Relaxed structures from a DFT study of these cases:
- a 2-atom Sn cluster on hydroxylated α-Al2O3(0001), with 15.3 bridging OH per nm²
- a single Sn adatom on hydroxylated α-Al2O3(0001), with 15.3 bridging OH per nm²
- a 3-atom Sn cluster on hydroxylated α-Al2O3(0001), with 15.3 bridging OH per nm²
- a 4-atom Sn cluster on hydroxylated α-Al2O3(0001), with 15.3 bridging OH per nm²
- a 5-atom Sn cluster on hydroxylated α-Al2O3(0001), with 15.3 bridging OH per nm²
- a 6-atom Sn cluster on hydroxylated α-Al2O3(0001), with 15.3 bridging OH per nm²

They can include metastable forms and reference structures, such as a clean host or a free molecule. Learned potentials proposed many of the starting structures, and made any amorphous part.

A slab (Al49H21O84Sn5), relaxed in r2SCAN+rVV10 with the first 35 atoms held:
159
Lattice="12.5758 0 0 -6.2879 10.891 0 0 0 26" pbc="T T F"
Al 0.001 0 2
Al 8.085 1.556 2
Al 3.594 3.112 2
Al -0.897 4.668 2
Al 7.187 6.224 2
Al 2.696 7.78 2
Al -1.796 9.336 2
O 11.002 0.59 2.137
O 1.299 1.069 2.137
O 3.871 1.453 2.137
O 6.511 2.146 2.137
O 9.383 2.625 2.137
O -0.621 3.009 2.137
O 2.019 3.702 2.137
O 4.892 4.181 2.137
O 7.464 4.565 2.137
O -2.472 5.258 2.137
O 0.401 5.737 2.137
O 2.972 6.121 2.137
O 5.612 6.814 2.137
O -4.091 7.293 2.137
O -1.519 7.677 2.137
O 1.121 8.369 2.137
O 3.994 8.848 2.137
O 6.565 9.233 2.137
O -3.37 9.925 2.137
O -0.498 10.404 2.137
O 2.074 10.788 2.137
Al 5.39 1.038 3.002
Al 0.899 2.594 3.002
Al 8.984 4.149 3.002
Al 4.492 5.705 3.002
Al 0.001 7.261 3.002
Al -4.49 8.817 3.002
Al 3.594 10.373 3.002
Al 2.696 0.52 3.283
Al 10.78 2.075 3.281
Al 6.288 3.629 3.281
Al 1.797 5.186 3.282
Al -2.692 6.742 3.28
Al 5.389 8.3 3.28
Al 0.898 9.854 3.281
O 4.274 0.065 4.28
O 6.788 0.56 4.277
O 9.596 0.933 4.277
O -0.215 1.622 4.279
O 2.298 2.114 4.279
O 5.106 2.49 4.279
O 7.869 3.178 4.28
O 10.383 3.671 4.277
O 0.616 4.044 4.279
O 3.379 4.733 4.282
O 5.89 5.23 4.28
O 8.701 5.601 4.277
O -1.113 6.288 4.28
O 1.4 6.782 4.276
O 4.211 7.156 4.282
O 6.97 7.844 4.281
O -3.094 8.337 4.279
O -0.284 8.711 4.277
O 2.478 9.401 4.277
O 4.993 9.894 4.277
O -4.778 10.265 4.281
Al 7.19 6.222 5.136
Al 2.692 7.779 5.148
Al -0.002 0.003 5.152
Al 8.083 1.555 5.153
Al 3.594 3.11 5.156
Al -0.894 4.665 5.154
Al -1.794 9.334 5.153
Al 5.386 1.037 5.614
Al 0.899 2.593 5.616
Al 8.988 4.145 5.61
Al 4.488 5.706 5.616
Al -0.002 7.259 5.614
Al -4.491 8.82 5.606
Al 3.587 10.381 5.608
O 8.358 0.121 6.462
O 11.189 0.48 6.458
O 1.114 0.957 6.466
O 3.87 1.678 6.466
O 6.693 2.033 6.467
O 9.198 2.518 6.465
O -0.621 3.231 6.464
O 2.206 3.59 6.469
O 4.709 4.079 6.471
O 7.458 4.783 6.453
O -2.284 5.144 6.463
O 0.218 5.63 6.467
O 2.971 6.345 6.465
O 5.802 6.71 6.485
O 8.299 7.184 6.47
O -1.522 7.899 6.462
O 1.303 8.256 6.463
O 3.798 8.744 6.451
O 6.56 9.442 6.471
O -3.186 9.812 6.465
O -0.684 10.297 6.464
Al 2.701 0.517 7.399
Al 10.782 2.072 7.392
Al 6.285 3.621 7.394
Al 1.8 5.184 7.399
Al -2.677 6.739 7.393
Al 5.355 8.312 7.365
Al 0.898 9.851 7.392
Al -0.014 0.025 7.726
Al 8.062 1.572 7.724
Al 3.57 3.13 7.733
Al -0.915 4.685 7.726
Al 7.191 6.203 7.686
Al 2.667 7.796 7.72
Al -1.814 9.356 7.725
H 7.61 8.425 8.505
O 6.932 0.444 8.602
O 9.603 1.099 8.569
O -0.426 1.539 8.626
O 2.438 1.997 8.602
O 5.115 2.669 8.574
O 7.66 3.098 8.62
O -2.049 3.557 8.606
H 8.421 3.703 8.646
O 0.623 4.211 8.571
O 3.17 4.652 8.629
O 6.058 5.135 8.62
O 8.72 5.764 8.553
O -1.32 6.208 8.623
O 1.552 6.669 8.612
O 4.228 7.345 8.567
O 6.86 7.793 8.62
O -2.958 8.228 8.593
O -0.277 8.875 8.565
O 2.272 9.321 8.615
O 5.131 9.782 8.566
H 3.014 9.949 8.633
O -4.764 10.422 8.559
O -2.218 10.874 8.623
H 4.823 0.597 8.661
H 0.327 2.153 8.665
H 3.92 5.267 8.673
H -0.57 6.826 8.663
H 7.288 0.175 9.452
H 9.765 1.344 9.48
H 2.765 1.725 9.464
H 5.278 2.893 9.49
H -1.685 3.289 9.453
H 0.794 4.444 9.483
H 6.421 4.841 9.461
H 8.923 5.879 9.483
H 1.911 6.413 9.465
H 4.294 7.592 9.497
H -2.654 7.979 9.47
H -0.107 9.094 9.481
H 5.265 9.648 9.51
H -4.61 10.585 9.493
Sn 6.774 7.716 10.845
Sn 4.559 7.719 12.563
Sn -5.201 9.755 12.668
Sn 7.698 6.282 13.068
Sn 6.33 8.133 14.749

A slab (Al49H21O84Sn5), relaxed in r2SCAN+rVV10 with the first 35 atoms held:
159
Lattice="12.5758 0 0 -6.2879 10.891 0 0 0 26" pbc="T T F"
Al 0.001 0 2
Al 8.085 1.556 2
Al 3.594 3.112 2
Al -0.897 4.668 2
Al 7.187 6.224 2
Al 2.696 7.78 2
Al -1.796 9.336 2
O 11.002 0.59 2.137
O 1.299 1.069 2.137
O 3.871 1.453 2.137
O 6.511 2.146 2.137
O 9.383 2.625 2.137
O -0.621 3.009 2.137
O 2.019 3.702 2.137
O 4.892 4.181 2.137
O 7.464 4.565 2.137
O -2.472 5.258 2.137
O 0.401 5.737 2.137
O 2.972 6.121 2.137
O 5.612 6.814 2.137
O -4.091 7.293 2.137
O -1.519 7.677 2.137
O 1.121 8.369 2.137
O 3.994 8.848 2.137
O 6.565 9.233 2.137
O -3.37 9.925 2.137
O -0.498 10.404 2.137
O 2.074 10.788 2.137
Al 5.39 1.038 3.002
Al 0.899 2.594 3.002
Al 8.984 4.149 3.002
Al 4.492 5.705 3.002
Al 0.001 7.261 3.002
Al -4.49 8.817 3.002
Al 3.594 10.373 3.002
Al 2.695 0.519 3.281
Al 10.78 2.076 3.282
Al 6.289 3.631 3.281
Al 1.797 5.185 3.282
Al -2.694 6.742 3.282
Al 5.393 8.298 3.28
Al 0.897 9.855 3.279
O 4.274 0.066 4.278
O 6.789 0.558 4.277
O 9.595 0.93 4.28
O -0.216 1.621 4.28
O 2.296 2.116 4.277
O 5.105 2.489 4.278
O 7.87 3.177 4.279
O 10.382 3.67 4.28
O 0.615 4.046 4.279
O 3.377 4.734 4.28
O 5.891 5.226 4.278
O 8.701 5.6 4.279
O -1.112 6.29 4.283
O 1.399 6.786 4.282
O 4.209 7.156 4.278
O 6.971 7.844 4.28
O -3.091 8.338 4.277
O -0.281 8.712 4.283
O 2.478 9.4 4.281
O 4.99 9.893 4.279
O -4.776 10.267 4.278
Al 2.7 7.779 5.137
Al -1.799 9.335 5.148
Al 8.083 1.558 5.151
Al 3.592 3.111 5.153
Al -0.897 4.666 5.156
Al 7.191 6.221 5.154
Al -6.286 10.89 5.153
Al 5.384 1.046 5.608
Al 0.895 2.592 5.614
Al 8.983 4.149 5.616
Al 4.496 5.7 5.611
Al -0.003 7.262 5.617
Al -4.495 8.815 5.614
Al 3.594 10.375 5.607
O 8.358 0.107 6.471
O 11.186 0.478 6.463
O 1.112 0.961 6.466
O 3.866 1.676 6.463
O 6.698 2.037 6.457
O 9.198 2.513 6.467
O -0.622 3.234 6.466
O 2.202 3.588 6.467
O 4.705 4.073 6.466
O 7.463 4.787 6.463
O -2.286 5.146 6.47
O 0.217 5.634 6.471
O 2.966 6.338 6.455
O 5.799 6.701 6.463
O 8.302 7.186 6.467
O -1.518 7.902 6.469
O 1.307 8.266 6.491
O 3.805 8.739 6.47
O 6.562 9.455 6.463
O -3.188 9.812 6.465
O -0.693 10.301 6.454
Al 2.693 0.516 7.394
Al 10.786 2.073 7.397
Al 6.29 3.629 7.392
Al 1.794 5.175 7.394
Al -2.692 6.739 7.398
Al 5.407 8.295 7.397
Al 0.865 9.87 7.368
Al 12.557 0.019 7.726
Al 8.069 1.583 7.725
Al 3.571 3.128 7.726
Al -0.922 4.686 7.732
Al 7.169 6.241 7.726
Al 2.698 7.757 7.688
Al -1.825 9.351 7.72
H 3.117 9.973 8.513
O 6.929 0.449 8.567
H 4.81 0.614 8.633
O 9.607 1.089 8.56
O -0.423 1.538 8.626
O 2.441 1.999 8.605
O 5.113 2.654 8.568
O 7.658 3.095 8.627
O 10.524 3.552 8.604
O 0.622 4.221 8.573
O 3.168 4.654 8.621
O 6.034 5.113 8.605
H 3.928 5.259 8.649
O 8.708 5.766 8.57
O -1.322 6.207 8.632
O 1.563 6.688 8.62
O 4.227 7.317 8.556
O 6.762 7.762 8.624
O -2.94 8.224 8.612
O -0.267 8.907 8.586
O 2.363 9.344 8.625
O 5.121 9.785 8.584
O -4.769 10.43 8.566
O -2.219 10.876 8.62
H 0.332 2.149 8.662
H 8.41 3.71 8.666
H -0.569 6.819 8.678
H 7.506 8.385 8.67
H 7.087 0.328 9.511
H 9.764 1.257 9.492
H 2.797 1.73 9.455
H 5.284 2.882 9.481
H -1.711 3.278 9.458
H 0.786 4.45 9.488
H 6.395 4.843 9.452
H 8.875 6.001 9.483
H 1.924 6.392 9.461
H 4.438 7.457 9.481
H -2.573 7.954 9.458
H -0.218 9.224 9.493
H 5.375 9.565 9.485
H -4.611 10.647 9.485
Sn 2.304 9.234 10.856
Sn 7.499 0.263 12.581
Sn 4.368 9.729 12.68
Sn 1.531 7.733 13.102
Sn 2.45 9.831 14.773

A slab (Al49H21O84Sn5), relaxed in PBEsol with the first 35 atoms held:
159
Lattice="12.5758 0 0 -6.2879 10.891 0 0 0 26" pbc="T T F"
Al 0.001 0 2
Al 8.085 1.556 2
Al 3.594 3.112 2
Al -0.897 4.668 2
Al 7.187 6.224 2
Al 2.696 7.78 2
Al -1.796 9.336 2
O 11.002 0.59 2.137
O 1.299 1.069 2.137
O 3.871 1.453 2.137
O 6.511 2.146 2.137
O 9.383 2.625 2.137
O -0.621 3.009 2.137
O 2.019 3.702 2.137
O 4.892 4.181 2.137
O 7.464 4.565 2.137
O -2.472 5.258 2.137
O 0.401 5.737 2.137
O 2.972 6.121 2.137
O 5.612 6.814 2.137
O -4.091 7.293 2.137
O -1.519 7.677 2.137
O 1.121 8.369 2.137
O 3.994 8.848 2.137
O 6.565 9.233 2.137
O -3.37 9.925 2.137
O -0.498 10.404 2.137
O 2.074 10.788 2.137
Al 5.39 1.038 3.002
Al 0.899 2.594 3.002
Al 8.984 4.149 3.002
Al 4.492 5.705 3.002
Al 0.001 7.261 3.002
Al -4.49 8.817 3.002
Al 3.594 10.373 3.002
Al 2.696 0.52 3.292
Al 10.78 2.075 3.293
Al 6.29 3.631 3.291
Al 1.796 5.188 3.292
Al -2.694 6.741 3.294
Al 5.392 8.297 3.293
Al 0.898 9.855 3.294
O 4.273 0.068 4.287
O 6.788 0.556 4.284
O 9.605 0.929 4.289
O -0.214 1.621 4.291
O 2.293 2.117 4.284
O 5.107 2.489 4.283
O 7.873 3.178 4.283
O 10.384 3.669 4.286
O 0.614 4.047 4.291
O 3.37 4.742 4.284
O 5.889 5.226 4.282
O 8.703 5.6 4.291
O -1.116 6.295 4.295
O 1.394 6.784 4.294
O 4.206 7.158 4.292
O 6.975 7.843 4.289
O -3.09 8.333 4.296
O -0.284 8.711 4.295
O 2.479 9.402 4.291
O 4.994 9.886 4.289
O -4.768 10.265 4.292
Al 8.088 1.553 5.163
Al 3.592 3.117 5.154
Al -0.901 4.669 5.17
Al 7.187 6.218 5.165
Al 2.69 7.785 5.166
Al -1.796 9.342 5.168
Al -6.283 10.885 5.161
Al 5.393 1.047 5.622
Al 0.897 2.596 5.621
Al 8.985 4.142 5.622
Al 4.484 5.712 5.617
Al -0.003 7.268 5.63
Al -4.48 8.803 5.627
Al 3.6 10.371 5.627
O 8.365 0.117 6.474
O 11.215 0.454 6.485
O 1.122 0.962 6.487
O 3.852 1.675 6.462
O 6.719 2.042 6.463
O 9.216 2.512 6.478
O -0.62 3.22 6.489
O 2.203 3.606 6.483
O 4.694 4.076 6.452
O 7.456 4.771 6.476
O -2.285 5.137 6.486
O 0.203 5.634 6.495
O 2.955 6.355 6.49
O 5.796 6.701 6.474
O 8.3 7.175 6.503
O -1.519 7.89 6.516
O 1.3 8.279 6.502
O 3.809 8.743 6.498
O 6.579 9.429 6.485
O -3.175 9.806 6.499
O -0.69 10.302 6.476
Al 2.708 0.53 7.41
Al 10.806 2.035 7.424
Al 6.274 3.604 7.401
Al 1.785 5.205 7.399
Al -2.696 6.719 7.422
Al 5.399 8.285 7.431
Al 0.891 9.909 7.427
Al 3.606 3.129 7.732
Al 2.689 7.824 7.748
Al -6.238 10.854 7.742
Al 8.141 1.573 7.75
Al -0.922 4.634 7.764
Al 7.139 6.183 7.75
Al -1.767 9.349 7.754
H 1.479 2.362 8.539
H 4.029 5.312 8.546
O 4.128 0.04 8.58
O 6.927 0.522 8.568
O 9.664 1.123 8.637
O -0.319 1.531 8.607
H 5.303 1.692 8.598
O 5.135 2.664 8.566
O 10.505 3.514 8.601
H 8.466 3.781 8.605
O 0.664 4.246 8.59
O 3.237 4.709 8.623
O 5.968 5.07 8.566
O 8.702 5.75 8.591
O 4.212 7.31 8.586
O 2.317 9.38 8.626
H 9.782 0.146 8.698
O 2.419 2.052 8.651
O 7.721 3.126 8.657
O -1.357 6.157 8.691
O 1.469 6.749 8.655
O 6.738 7.689 8.692
O -2.981 8.267 8.675
O -0.246 9 8.691
O 5.191 9.771 8.653
O -4.703 10.521 8.66
H -0.484 6.597 8.754
H 0.164 8.113 8.768
H 7.599 8.144 8.759
H -4.268 9.658 8.808
H 3.899 0.086 9.526
H 6.929 0.434 9.541
H -0.667 1.39 9.503
H 10.602 3.284 9.537
H 0.849 4.358 9.546
H 6.089 4.805 9.507
H 8.819 5.863 9.546
H 1.781 6.445 9.545
H 4.396 7.392 9.534
H -2.599 7.964 9.519
H 1.945 9.31 9.519
H 5.562 9.464 9.496
Sn 2.107 2 11.081
Sn 7.536 2.813 11.124
Sn 3.106 4.8 11.135
Sn 4.827 2.35 11.701
Sn 5.841 5.027 12.312

A slab (Al49H21O84Sn5), relaxed in rev-vdW-DF2 with the first 35 atoms held:
159
Lattice="12.5758 0 0 -6.2879 10.891 0 0 0 26" pbc="T T F"
Al 0.001 0 2
Al 8.085 1.556 2
Al 3.594 3.112 2
Al -0.897 4.668 2
Al 7.187 6.224 2
Al 2.696 7.78 2
Al -1.796 9.336 2
O 11.002 0.59 2.137
O 1.299 1.069 2.137
O 3.871 1.453 2.137
O 6.511 2.146 2.137
O 9.383 2.625 2.137
O -0.621 3.009 2.137
O 2.019 3.702 2.137
O 4.892 4.181 2.137
O 7.464 4.565 2.137
O -2.472 5.258 2.137
O 0.401 5.737 2.137
O 2.972 6.121 2.137
O 5.612 6.814 2.137
O -4.091 7.293 2.137
O -1.519 7.677 2.137
O 1.121 8.369 2.137
O 3.994 8.848 2.137
O 6.565 9.233 2.137
O -3.37 9.925 2.137
O -0.498 10.404 2.137
O 2.074 10.788 2.137
Al 5.39 1.038 3.002
Al 0.899 2.594 3.002
Al 8.984 4.149 3.002
Al 4.492 5.705 3.002
Al 0.001 7.261 3.002
Al -4.49 8.817 3.002
Al 3.594 10.373 3.002
Al 2.696 0.52 3.301
Al 10.78 2.075 3.301
Al 6.29 3.631 3.299
Al 1.796 5.188 3.3
Al -2.694 6.741 3.303
Al 5.392 8.297 3.301
Al 0.898 9.855 3.301
O 4.272 0.067 4.297
O 6.789 0.555 4.293
O 9.604 0.931 4.298
O -0.215 1.621 4.3
O 2.295 2.117 4.295
O 5.106 2.49 4.292
O 7.872 3.177 4.293
O 10.386 3.669 4.296
O 0.613 4.049 4.301
O 3.37 4.74 4.294
O 5.891 5.226 4.292
O 8.703 5.602 4.3
O -1.117 6.293 4.305
O 1.396 6.783 4.304
O 4.206 7.159 4.302
O 6.974 7.842 4.3
O -3.088 8.334 4.307
O -0.284 8.712 4.306
O 2.478 9.4 4.3
O 4.996 9.886 4.299
O -4.769 10.266 4.302
Al 8.088 1.553 5.177
Al 3.592 3.117 5.171
Al -0.9 4.669 5.184
Al 7.187 6.218 5.18
Al 2.692 7.784 5.179
Al -1.796 9.343 5.183
Al -6.283 10.886 5.176
Al 5.392 1.047 5.638
Al 0.898 2.596 5.638
Al 8.985 4.142 5.638
Al 4.486 5.712 5.633
Al -0.003 7.267 5.646
Al -4.481 8.804 5.644
Al 3.6 10.371 5.642
O 8.364 0.115 6.493
O 11.212 0.457 6.504
O 1.121 0.963 6.508
O 3.855 1.673 6.484
O 6.717 2.042 6.483
O 9.217 2.513 6.498
O -0.62 3.218 6.509
O 2.202 3.606 6.503
O 4.697 4.077 6.474
O 7.458 4.77 6.496
O -2.285 5.138 6.507
O 0.207 5.635 6.516
O 2.957 6.353 6.509
O 5.796 6.702 6.497
O 8.302 7.177 6.525
O -1.519 7.888 6.538
O 1.299 8.279 6.523
O 3.81 8.744 6.517
O 6.578 9.428 6.509
O -3.178 9.808 6.521
O -0.689 10.302 6.497
Al 2.707 0.536 7.439
Al 10.804 2.037 7.448
Al 6.276 3.604 7.427
Al 1.789 5.202 7.425
Al -2.695 6.719 7.447
Al 0.89 9.907 7.449
Al 5.399 8.285 7.456
Al 8.138 1.572 7.774
Al 3.607 3.129 7.764
Al -0.92 4.633 7.788
Al 7.142 6.185 7.777
Al 2.689 7.822 7.771
Al -1.771 9.35 7.78
Al -6.243 10.858 7.769
O 4.126 0.039 8.613
O 6.925 0.519 8.596
O -0.326 1.532 8.639
H 5.306 1.702 8.648
H 1.494 2.368 8.589
O 5.137 2.67 8.603
O 10.504 3.518 8.632
H 8.47 3.77 8.637
O 0.662 4.241 8.623
O 5.974 5.072 8.597
H 4.018 5.309 8.589
O 8.703 5.753 8.621
O 4.212 7.312 8.617
H 9.787 0.151 8.736
O 9.659 1.123 8.664
O 2.428 2.052 8.683
O 7.724 3.122 8.685
O 3.233 4.705 8.654
O -1.355 6.152 8.724
O 1.478 6.744 8.686
O 6.735 7.685 8.726
O -2.973 8.264 8.71
O -0.252 9.006 8.724
O 2.318 9.376 8.656
O 5.184 9.774 8.681
O -4.711 10.525 8.692
H -0.493 6.6 8.806
H 0.145 8.122 8.828
H 7.586 8.146 8.825
H -4.292 9.661 8.851
H -0.672 1.395 9.536
H 6.1 4.815 9.536
H 5.526 9.489 9.544
H 3.896 0.065 9.558
H 6.942 0.397 9.563
H 10.606 3.302 9.571
H 0.818 4.381 9.578
H 8.832 5.861 9.575
H 1.789 6.458 9.578
H 4.393 7.413 9.564
H -2.602 7.972 9.562
H 1.975 9.31 9.561
Sn 2.112 1.996 11.195
Sn 7.592 2.831 11.207
Sn 3.115 4.819 11.247
Sn 4.859 2.343 11.842
Sn 5.883 5.077 12.396

A slab (Al49H21O84Sn5), relaxed in PBEsol with the first 35 atoms held:
159
Lattice="12.5758 0 0 -6.2879 10.891 0 0 0 26" pbc="T T F"
Al 0.001 0 2
Al 8.085 1.556 2
Al 3.594 3.112 2
Al -0.897 4.668 2
Al 7.187 6.224 2
Al 2.696 7.78 2
Al -1.796 9.336 2
O 11.002 0.59 2.137
O 1.299 1.069 2.137
O 3.871 1.453 2.137
O 6.511 2.146 2.137
O 9.383 2.625 2.137
O -0.621 3.009 2.137
O 2.019 3.702 2.137
O 4.892 4.181 2.137
O 7.464 4.565 2.137
O -2.472 5.258 2.137
O 0.401 5.737 2.137
O 2.972 6.121 2.137
O 5.612 6.814 2.137
O -4.091 7.293 2.137
O -1.519 7.677 2.137
O 1.121 8.369 2.137
O 3.994 8.848 2.137
O 6.565 9.233 2.137
O -3.37 9.925 2.137
O -0.498 10.404 2.137
O 2.074 10.788 2.137
Al 5.39 1.038 3.002
Al 0.899 2.594 3.002
Al 8.984 4.149 3.002
Al 4.492 5.705 3.002
Al 0.001 7.261 3.002
Al -4.49 8.817 3.002
Al 3.594 10.373 3.002
Al 2.695 0.52 3.294
Al 10.78 2.075 3.293
Al 6.288 3.63 3.293
Al 1.797 5.186 3.294
Al -2.692 6.743 3.292
Al 5.389 8.3 3.292
Al 0.898 9.854 3.292
O 4.273 0.068 4.289
O 6.786 0.558 4.286
O 9.598 0.934 4.286
O -0.216 1.624 4.289
O 2.296 2.112 4.289
O 5.108 2.49 4.288
O 7.867 3.181 4.29
O 10.381 3.669 4.287
O 0.618 4.044 4.288
O 3.377 4.736 4.291
O 5.889 5.228 4.291
O 8.703 5.602 4.288
O -1.115 6.29 4.29
O 1.397 6.78 4.286
O 4.213 7.156 4.292
O 6.968 7.847 4.292
O -3.096 8.335 4.289
O -0.283 8.712 4.287
O 2.476 9.403 4.287
O 4.991 9.892 4.288
O -4.776 10.266 4.291
Al -0.002 0.002 5.166
Al 8.083 1.556 5.165
Al 3.594 3.112 5.169
Al -0.894 4.665 5.167
Al 7.19 6.223 5.151
Al 2.692 7.778 5.162
Al -1.795 9.334 5.165
Al 5.385 1.038 5.625
Al 0.898 2.592 5.627
Al 8.986 4.146 5.622
Al 4.488 5.708 5.629
Al -0.004 7.26 5.625
Al -4.493 8.82 5.621
Al 3.587 10.38 5.62
O 8.357 0.124 6.479
O 11.189 0.482 6.477
O 1.114 0.956 6.486
O 3.869 1.68 6.484
O 6.692 2.034 6.486
O 9.196 2.519 6.483
O -0.622 3.233 6.481
O 2.205 3.59 6.488
O 4.708 4.08 6.489
O 7.457 4.785 6.472
O -2.286 5.145 6.484
O 0.216 5.63 6.485
O 2.969 6.347 6.482
O 5.802 6.712 6.507
O 8.299 7.185 6.49
O -1.523 7.902 6.48
O 1.302 8.256 6.483
O 3.796 8.743 6.471
O 6.558 9.444 6.493
O -3.187 9.813 6.485
O -0.685 10.297 6.481
Al 2.701 0.518 7.42
Al 10.781 2.074 7.412
Al 6.285 3.623 7.416
Al 1.799 5.185 7.418
Al -2.677 6.74 7.415
Al 5.354 8.313 7.395
Al 0.898 9.852 7.409
Al 7.189 6.208 7.716
Al 2.664 7.798 7.749
Al -1.815 9.359 7.75
Al 12.557 0.027 7.755
Al 8.059 1.576 7.75
Al 3.567 3.132 7.758
Al -0.917 4.688 7.753
O 6.924 0.441 8.637
O 9.603 1.088 8.598
O 2.43 1.994 8.636
O 5.116 2.654 8.602
O 10.522 3.553 8.641
O 0.625 4.196 8.598
O 8.721 5.749 8.588
O 1.543 6.665 8.646
O 4.227 7.33 8.6
O -2.965 8.228 8.626
H 7.62 8.451 8.557
O -0.275 8.86 8.592
O 2.273 9.333 8.646
O 5.108 9.788 8.595
H 3.032 9.965 8.647
O -4.764 10.404 8.589
H 4.84 0.615 8.679
O -0.422 1.549 8.659
H 0.345 2.172 8.681
O 7.663 3.109 8.652
H 8.435 3.724 8.667
O 3.172 4.662 8.66
O 6.048 5.133 8.655
H 3.935 5.286 8.688
O -1.316 6.219 8.655
H -0.555 6.847 8.679
O 6.86 7.801 8.659
O -2.215 10.884 8.656
H 7.341 0.135 9.46
H 9.764 1.375 9.508
H 2.813 1.689 9.475
H 5.279 2.921 9.518
H -1.63 3.247 9.46
H 0.797 4.471 9.51
H 6.463 4.812 9.475
H 8.907 5.929 9.522
H 1.958 6.374 9.475
H 4.303 7.593 9.539
H -2.61 7.95 9.486
H -0.104 9.122 9.507
H 5.26 9.636 9.547
H -4.615 10.593 9.53
Sn 6.69 7.716 10.9
Sn 4.421 7.76 12.562
Sn -5.314 9.729 12.767
Sn 7.491 6.266 13.162
Sn 6.117 8.135 14.792

A slab (Al49H21O84Sn5), relaxed in rev-vdW-DF2 with the first 35 atoms held:
159
Lattice="12.5758 0 0 -6.2879 10.891 0 0 0 26" pbc="T T F"
Al 0.001 0 2
Al 8.085 1.556 2
Al 3.594 3.112 2
Al -0.897 4.668 2
Al 7.187 6.224 2
Al 2.696 7.78 2
Al -1.796 9.336 2
O 11.002 0.59 2.137
O 1.299 1.069 2.137
O 3.871 1.453 2.137
O 6.511 2.146 2.137
O 9.383 2.625 2.137
O -0.621 3.009 2.137
O 2.019 3.702 2.137
O 4.892 4.181 2.137
O 7.464 4.565 2.137
O -2.472 5.258 2.137
O 0.401 5.737 2.137
O 2.972 6.121 2.137
O 5.612 6.814 2.137
O -4.091 7.293 2.137
O -1.519 7.677 2.137
O 1.121 8.369 2.137
O 3.994 8.848 2.137
O 6.565 9.233 2.137
O -3.37 9.925 2.137
O -0.498 10.404 2.137
O 2.074 10.788 2.137
Al 5.39 1.038 3.002
Al 0.899 2.594 3.002
Al 8.984 4.149 3.002
Al 4.492 5.705 3.002
Al 0.001 7.261 3.002
Al -4.49 8.817 3.002
Al 3.594 10.373 3.002
Al 2.696 0.52 3.302
Al 10.78 2.075 3.301
Al 6.288 3.63 3.301
Al 1.797 5.186 3.302
Al -2.692 6.743 3.3
Al 5.389 8.299 3.3
Al 0.898 9.854 3.3
O 4.273 0.066 4.3
O 6.788 0.558 4.297
O 9.598 0.935 4.297
O -0.217 1.623 4.299
O 2.298 2.112 4.299
O 5.108 2.491 4.299
O 7.867 3.179 4.3
O 10.383 3.669 4.297
O 0.618 4.045 4.298
O 3.377 4.734 4.302
O 5.891 5.227 4.3
O 8.703 5.602 4.297
O -1.115 6.289 4.3
O 1.4 6.78 4.296
O 4.212 7.157 4.301
O 6.968 7.846 4.301
O -3.093 8.335 4.298
O -0.282 8.713 4.297
O 2.476 9.402 4.297
O 4.993 9.892 4.297
O -4.775 10.267 4.3
Al -0.001 0.002 5.18
Al 8.084 1.555 5.18
Al 3.595 3.111 5.184
Al -0.893 4.665 5.181
Al 7.19 6.223 5.165
Al 2.693 7.779 5.176
Al -1.794 9.334 5.18
Al 5.386 1.037 5.642
Al 0.899 2.592 5.644
Al 8.987 4.146 5.639
Al 4.489 5.706 5.645
Al -0.002 7.259 5.642
Al -4.491 8.819 5.637
Al 3.588 10.379 5.637
O 8.358 0.12 6.502
O 11.189 0.482 6.499
O 1.116 0.958 6.506
O 3.869 1.677 6.506
O 6.693 2.035 6.507
O 9.2 2.518 6.505
O -0.622 3.23 6.504
O 2.205 3.591 6.509
O 4.711 4.079 6.51
O 7.458 4.782 6.494
O -2.285 5.146 6.504
O 0.22 5.63 6.506
O 2.97 6.344 6.504
O 5.801 6.71 6.523
O 8.302 7.184 6.508
O -1.522 7.899 6.502
O 1.303 8.258 6.504
O 3.802 8.744 6.493
O 6.56 9.443 6.51
O -3.186 9.814 6.505
O -0.681 10.297 6.504
Al 2.702 0.517 7.446
Al 10.783 2.072 7.44
Al 6.287 3.623 7.442
Al 1.801 5.184 7.445
Al -2.677 6.739 7.441
Al 5.361 8.31 7.42
Al 0.9 9.851 7.439
Al 7.189 6.209 7.743
Al -0.015 0.025 7.78
Al 8.062 1.574 7.778
Al 3.57 3.131 7.785
Al -0.915 4.686 7.78
Al 2.668 7.797 7.774
Al -1.814 9.357 7.778
O 9.605 1.086 8.629
O 5.117 2.653 8.633
O 0.626 4.197 8.63
O 8.722 5.748 8.613
O 4.228 7.328 8.627
H 7.615 8.434 8.593
O -0.274 8.861 8.624
O 5.118 9.786 8.632
O -4.762 10.409 8.619
O 6.922 0.446 8.666
H 4.839 0.609 8.722
O -0.419 1.545 8.691
O 2.429 1.999 8.666
H 0.344 2.166 8.724
O 7.666 3.104 8.684
O 10.518 3.558 8.669
H 8.435 3.718 8.709
O 3.176 4.659 8.693
O 6.045 5.134 8.681
H 3.937 5.281 8.731
O -1.313 6.215 8.688
O 1.541 6.67 8.673
H -0.553 6.839 8.722
O 6.854 7.793 8.684
O -2.965 8.229 8.656
O 2.278 9.327 8.681
H 3.033 9.958 8.696
O -2.212 10.88 8.689
H 7.298 0.167 9.516
H 9.768 1.345 9.547
H 2.78 1.717 9.525
H -1.676 3.279 9.516
H 0.797 4.446 9.548
H 6.426 4.834 9.524
H 1.918 6.402 9.526
H -2.637 7.968 9.532
H -0.104 9.098 9.547
H 5.281 2.897 9.555
H 8.914 5.902 9.551
H 4.303 7.585 9.565
H 5.3 9.627 9.576
H -4.607 10.591 9.559
Sn 6.733 7.687 10.991
Sn 4.453 7.687 12.677
Sn -5.225 9.745 12.833
Sn 7.644 6.186 13.215
Sn 6.252 8.07 14.876
